Relaxed structures from a DFT study of these cases:
- the reaction pyridine → C5H4N* + H* (by C-H scission) on bare W(110)
- pyridine adsorbed on bare W(110)

They can include metastable forms and reference structures, such as a clean host or a free molecule. Learned potentials proposed many of the starting structures, and made any amorphous part.

A slab (C5H5NW64), relaxed in r2SCAN+rVV10 with the first 32 atoms held:
75
Lattice="10.9511 0 0 -3.6504 10.3248 0 0 0 25" pbc="T T F"
W 0.913 1.291 6
W 3.65 1.291 6
W 6.388 1.291 6
W 9.126 1.291 6
W 0 3.872 6
W 2.738 3.872 6
W 5.476 3.872 6
W 8.213 3.872 6
W -0.913 6.453 6
W 1.825 6.453 6
W 4.563 6.453 6
W 7.301 6.453 6
W -1.825 9.034 6
W 0.913 9.034 6
W 3.65 9.034 6
W 6.388 9.034 6
W 0 0 8.235
W 2.738 0 8.235
W 5.476 0 8.235
W 8.213 0 8.235
W -0.913 2.581 8.235
W 1.825 2.581 8.235
W 4.563 2.581 8.235
W 7.301 2.581 8.235
W -1.825 5.162 8.235
W 0.913 5.162 8.235
W 3.65 5.162 8.235
W 6.388 5.162 8.235
W -2.738 7.744 8.235
W 0 7.744 8.235
W 2.738 7.744 8.235
W 5.476 7.744 8.235
W 0.903 1.28 10.46
W 3.636 1.298 10.484
W 6.384 1.293 10.474
W 9.119 1.295 10.485
W 0.009 3.858 10.485
W 2.726 3.873 10.48
W 5.465 3.879 10.481
W 8.21 3.874 10.469
W -0.899 6.443 10.483
W 1.841 6.455 10.477
W 4.568 6.466 10.46
W 7.301 6.454 10.473
W -1.827 9.032 10.473
W 0.91 9.038 10.468
W 3.645 9.041 10.484
W 6.386 9.034 10.484
W 5.467 0.009 12.643
W 8.205 0.007 12.647
W 4.596 2.562 12.646
W 7.287 2.589 12.642
W 10.025 2.586 12.629
W 6.395 5.167 12.632
W 9.094 5.168 12.63
W 5.474 7.743 12.621
W 8.207 7.747 12.645
W -0.021 7.767 12.628
W 2.724 7.759 12.63
W -0.913 10.309 12.626
W 7.295 10.323 12.624
W 3.663 5.176 12.724
W 1.812 2.559 12.75
W 0.869 5.202 12.775
C 3.39 3.424 14.552
H 4.234 2.746 14.829
N 2.144 2.797 14.786
C 1.033 3.616 14.841
C 2.432 5.661 14.844
C 3.602 4.828 14.889
C 1.106 5.057 14.949
H 0.126 3.126 15.193
H 2.521 6.683 15.209
H 4.482 5.134 15.438
H 0.342 5.571 15.519

A slab (C5H5NW64), relaxed in r2SCAN+rVV10 with the first 32 atoms held:
75
Lattice="10.9511 0 0 -3.6504 10.3248 0 0 0 25" pbc="T T F"
W 0.913 1.291 6
W 3.65 1.291 6
W 6.388 1.291 6
W 9.126 1.291 6
W 0 3.872 6
W 2.738 3.872 6
W 5.476 3.872 6
W 8.213 3.872 6
W -0.913 6.453 6
W 1.825 6.453 6
W 4.563 6.453 6
W 7.301 6.453 6
W -1.825 9.034 6
W 0.913 9.034 6
W 3.65 9.034 6
W 6.388 9.034 6
W 0 0 8.235
W 2.738 0 8.235
W 5.476 0 8.235
W 8.213 0 8.235
W -0.913 2.581 8.235
W 1.825 2.581 8.235
W 4.563 2.581 8.235
W 7.301 2.581 8.235
W -1.825 5.162 8.235
W 0.913 5.162 8.235
W 3.65 5.162 8.235
W 6.388 5.162 8.235
W -2.738 7.744 8.235
W 0 7.744 8.235
W 2.738 7.744 8.235
W 5.476 7.744 8.235
W 0.913 1.287 10.475
W 3.647 1.295 10.47
W 6.382 1.297 10.482
W 9.125 1.291 10.483
W -0.011 3.86 10.454
W 2.731 3.881 10.49
W 5.468 3.877 10.475
W 8.206 3.876 10.482
W -0.911 6.446 10.476
W 1.821 6.456 10.477
W 4.553 6.457 10.49
W 7.296 6.454 10.47
W -1.808 9.021 10.489
W 0.919 9.036 10.475
W 3.658 9.05 10.453
W 6.392 9.035 10.475
W 2.734 0.019 12.636
W 5.466 0.02 12.626
W 8.218 0.007 12.619
W 10.949 0.001 12.645
W 1.822 2.564 12.633
W 4.549 2.596 12.646
W 7.292 2.588 12.647
W 10.033 2.575 12.619
W 6.369 5.17 12.646
W 9.104 5.164 12.626
W 8.194 7.74 12.636
W 5.488 7.75 12.633
W 0.873 5.134 12.677
W 3.696 5.126 12.727
W 2.751 7.793 12.671
W -0.023 7.76 12.813
N 2.608 5.881 14.399
C 1.386 5.254 14.792
C 2.803 7.247 14.779
C 0.216 6.075 14.899
C 1.642 8.084 14.889
C 0.304 7.524 14.973
H 1.477 4.329 15.348
H -0.681 5.614 15.304
H 3.701 7.458 15.347
H 1.785 9.081 15.298
H -0.442 8.056 15.551

A slab (C5H5NW64), relaxed in r2SCAN+rVV10 with the first 32 atoms held:
75
Lattice="10.9511 0 0 -3.6504 10.3248 0 0 0 25" pbc="T T F"
W 0.913 1.291 6
W 3.65 1.291 6
W 6.388 1.291 6
W 9.126 1.291 6
W 0 3.872 6
W 2.738 3.872 6
W 5.476 3.872 6
W 8.213 3.872 6
W -0.913 6.453 6
W 1.825 6.453 6
W 4.563 6.453 6
W 7.301 6.453 6
W -1.825 9.034 6
W 0.913 9.034 6
W 3.65 9.034 6
W 6.388 9.034 6
W 0 0 8.235
W 2.738 0 8.235
W 5.476 0 8.235
W 8.213 0 8.235
W -0.913 2.581 8.235
W 1.825 2.581 8.235
W 4.563 2.581 8.235
W 7.301 2.581 8.235
W -1.825 5.162 8.235
W 0.913 5.162 8.235
W 3.65 5.162 8.235
W 6.388 5.162 8.235
W -2.738 7.744 8.235
W 0 7.744 8.235
W 2.738 7.744 8.235
W 5.476 7.744 8.235
W 3.635 9.023 10.448
W 0.891 1.304 10.498
W 3.643 1.297 10.466
W 6.383 1.288 10.475
W 9.122 1.285 10.499
W 0.002 3.875 10.481
W 2.742 3.874 10.477
W 5.486 3.867 10.473
W 8.23 3.858 10.496
W -0.917 6.457 10.477
W 1.822 6.45 10.485
W 4.564 6.452 10.48
W 7.302 6.456 10.462
W -1.826 9.037 10.461
W 0.91 9.037 10.477
W 6.379 9.035 10.48
W 2.742 0.019 12.632
W 1.854 2.61 12.641
W 4.568 2.579 12.634
W -1.816 5.22 12.622
W 0.928 5.189 12.622
W 3.653 5.167 12.648
W 6.398 5.188 12.618
W 2.745 7.747 12.626
W 5.483 7.739 12.631
W -2.74 7.759 12.636
W 0.003 7.762 12.645
W 1.805 10.323 12.619
W 7.276 2.587 12.711
W -3.554 10.304 12.678
W 4.52 10.289 12.685
W -0.876 2.672 12.839
N 10.276 0.893 14.361
C 8.995 0.312 14.708
C 7.922 1.28 14.784
C 8.355 2.68 14.768
C -0.233 2.097 14.94
H 7.606 3.435 15.022
C 9.71 3.061 15.119
H 7.026 1.027 15.337
H 0.778 2.161 15.329
H 5.401 9.843 15.446
H -1.047 4.016 15.591

A slab (C5H5NW64), relaxed in r2SCAN+rVV10 with the first 32 atoms held:
75
Lattice="10.9511 0 0 -3.6504 10.3248 0 0 0 25" pbc="T T F"
W 0.913 1.291 6
W 3.65 1.291 6
W 6.388 1.291 6
W 9.126 1.291 6
W 0 3.872 6
W 2.738 3.872 6
W 5.476 3.872 6
W 8.213 3.872 6
W -0.913 6.453 6
W 1.825 6.453 6
W 4.563 6.453 6
W 7.301 6.453 6
W -1.825 9.034 6
W 0.913 9.034 6
W 3.65 9.034 6
W 6.388 9.034 6
W 0 0 8.235
W 2.738 0 8.235
W 5.476 0 8.235
W 8.213 0 8.235
W -0.913 2.581 8.235
W 1.825 2.581 8.235
W 4.563 2.581 8.235
W 7.301 2.581 8.235
W -1.825 5.162 8.235
W 0.913 5.162 8.235
W 3.65 5.162 8.235
W 6.388 5.162 8.235
W -2.738 7.744 8.235
W 0 7.744 8.235
W 2.738 7.744 8.235
W 5.476 7.744 8.235
W 0.906 1.29 10.477
W 3.633 1.303 10.489
W 6.385 1.29 10.475
W 9.119 1.276 10.454
W 0.004 3.869 10.478
W 2.737 3.878 10.476
W 5.481 3.87 10.47
W 8.224 3.868 10.49
W -0.905 6.444 10.49
W 4.571 6.449 10.482
W 7.308 6.448 10.475
W 1.837 6.465 10.453
W -1.822 9.03 10.47
W 0.912 9.038 10.475
W 3.652 9.034 10.483
W 6.395 9.028 10.482
W 4.581 2.585 12.636
W 7.287 2.573 12.633
W 3.673 5.161 12.625
W 6.407 5.154 12.646
W -2.724 7.728 12.646
W 2.743 7.75 12.619
W 5.485 7.737 12.647
W 0.003 7.759 12.633
W -3.641 10.304 12.626
W -0.91 10.306 12.636
W 1.827 10.323 12.645
W 4.559 10.317 12.619
W 10.025 2.533 12.674
W 0.955 5.192 12.673
W 9.078 5.194 12.727
W 1.849 2.565 12.811
N -0.796 4.427 14.401
C -0.984 3.065 14.789
C 0.427 5.06 14.785
C 0.177 2.233 14.898
C 1.599 4.243 14.897
C 1.515 2.795 14.973
H 0.038 1.234 15.304
H 9.063 2.844 15.343
H 2.494 4.707 15.304
H 0.332 5.983 15.345
H 2.266 2.264 15.546

A slab (C5H5NW64), relaxed in r2SCAN+rVV10 with the first 32 atoms held:
75
Lattice="10.9511 0 0 -3.6504 10.3248 0 0 0 25" pbc="T T F"
W 0.913 1.291 6
W 3.65 1.291 6
W 6.388 1.291 6
W 9.126 1.291 6
W 0 3.872 6
W 2.738 3.872 6
W 5.476 3.872 6
W 8.213 3.872 6
W -0.913 6.453 6
W 1.825 6.453 6
W 4.563 6.453 6
W 7.301 6.453 6
W -1.825 9.034 6
W 0.913 9.034 6
W 3.65 9.034 6
W 6.388 9.034 6
W 0 0 8.235
W 2.738 0 8.235
W 5.476 0 8.235
W 8.213 0 8.235
W -0.913 2.581 8.235
W 1.825 2.581 8.235
W 4.563 2.581 8.235
W 7.301 2.581 8.235
W -1.825 5.162 8.235
W 0.913 5.162 8.235
W 3.65 5.162 8.235
W 6.388 5.162 8.235
W -2.738 7.744 8.235
W 0 7.744 8.235
W 2.738 7.744 8.235
W 5.476 7.744 8.235
W 2.727 3.849 10.449
W 0.909 1.288 10.481
W 3.659 1.272 10.478
W 6.388 1.291 10.485
W 9.115 1.3 10.48
W -0.011 3.874 10.464
W 5.451 3.873 10.496
W 8.189 3.884 10.487
W -0.906 6.45 10.465
W 1.848 6.445 10.489
W 4.589 6.455 10.497
W 7.3 6.473 10.464
W -1.815 9.037 10.48
W 0.928 9.025 10.484
W 3.658 9.029 10.49
W 6.392 9.064 10.455
W -0.001 0.009 12.635
W 8.212 0.012 12.646
W 1.785 2.551 12.597
W 10.017 2.594 12.643
W 0.885 5.132 12.631
W -1.821 5.187 12.627
W 0.027 7.726 12.643
W -2.697 7.773 12.602
W -0.904 10.316 12.647
W 4.543 2.533 12.651
W 7.316 2.589 12.66
W 3.548 5.084 12.727
W 6.434 5.177 12.747
W 2.727 7.718 12.687
W 5.522 7.816 12.67
W 1.839 10.306 12.653
N 5.402 6.59 14.386
C 3.978 6.397 14.555
C 4.482 4.003 14.68
C 5.911 4.295 14.912
C 3.527 5.072 14.92
C 6.303 5.654 14.925
H 4.152 3.005 15.006
H 3.462 7.258 15.01
H 6.523 3.553 15.415
H 7.216 6.024 15.368
H 2.603 4.919 15.459

A slab (C5H5NW64), relaxed in r2SCAN+rVV10 with the first 32 atoms held:
75
Lattice="10.9511 0 0 -3.6504 10.3248 0 0 0 25" pbc="T T F"
W 0.913 1.291 6
W 3.65 1.291 6
W 6.388 1.291 6
W 9.126 1.291 6
W 0 3.872 6
W 2.738 3.872 6
W 5.476 3.872 6
W 8.213 3.872 6
W -0.913 6.453 6
W 1.825 6.453 6
W 4.563 6.453 6
W 7.301 6.453 6
W -1.825 9.034 6
W 0.913 9.034 6
W 3.65 9.034 6
W 6.388 9.034 6
W 0 0 8.235
W 2.738 0 8.235
W 5.476 0 8.235
W 8.213 0 8.235
W -0.913 2.581 8.235
W 1.825 2.581 8.235
W 4.563 2.581 8.235
W 7.301 2.581 8.235
W -1.825 5.162 8.235
W 0.913 5.162 8.235
W 3.65 5.162 8.235
W 6.388 5.162 8.235
W -2.738 7.744 8.235
W 0 7.744 8.235
W 2.738 7.744 8.235
W 5.476 7.744 8.235
W 4.577 6.479 10.447
W 0.924 1.278 10.482
W 3.641 1.293 10.492
W 6.381 1.293 10.48
W 9.125 1.285 10.481
W 0 3.849 10.459
W 2.729 3.877 10.512
W 5.461 3.875 10.478
W 8.208 3.874 10.465
W -0.907 6.459 10.47
W 1.85 6.464 10.486
W 7.306 6.455 10.456
W -1.809 9.026 10.485
W 0.922 9.03 10.495
W 3.657 9.049 10.467
W 6.402 9.038 10.481
W 0.018 0.004 12.645
W 5.469 0.009 12.642
W 10.001 2.529 12.598
W 7.286 2.577 12.642
W 0.789 5.098 12.628
W 9.071 5.143 12.605
W 6.389 5.166 12.628
W -2.714 7.732 12.638
W 5.508 7.748 12.604
W 4.552 10.294 12.635
W 1.836 2.583 12.745
W 4.594 2.561 12.664
W 3.747 5.198 12.721
W 0.032 7.737 12.718
W 2.74 7.696 12.718
W -0.898 10.323 12.655
N 1.735 4.131 14.364
C 2.98 4.821 14.697
C 2.951 6.311 14.665
C 1.642 7.034 14.733
C 0.548 4.747 14.81
C 0.467 6.173 14.822
H -0.241 4.128 15.22
H -0.446 6.59 15.24
H 3.732 6.756 15.273
H 1.627 7.899 15.39
H 3.531 4.356 15.511
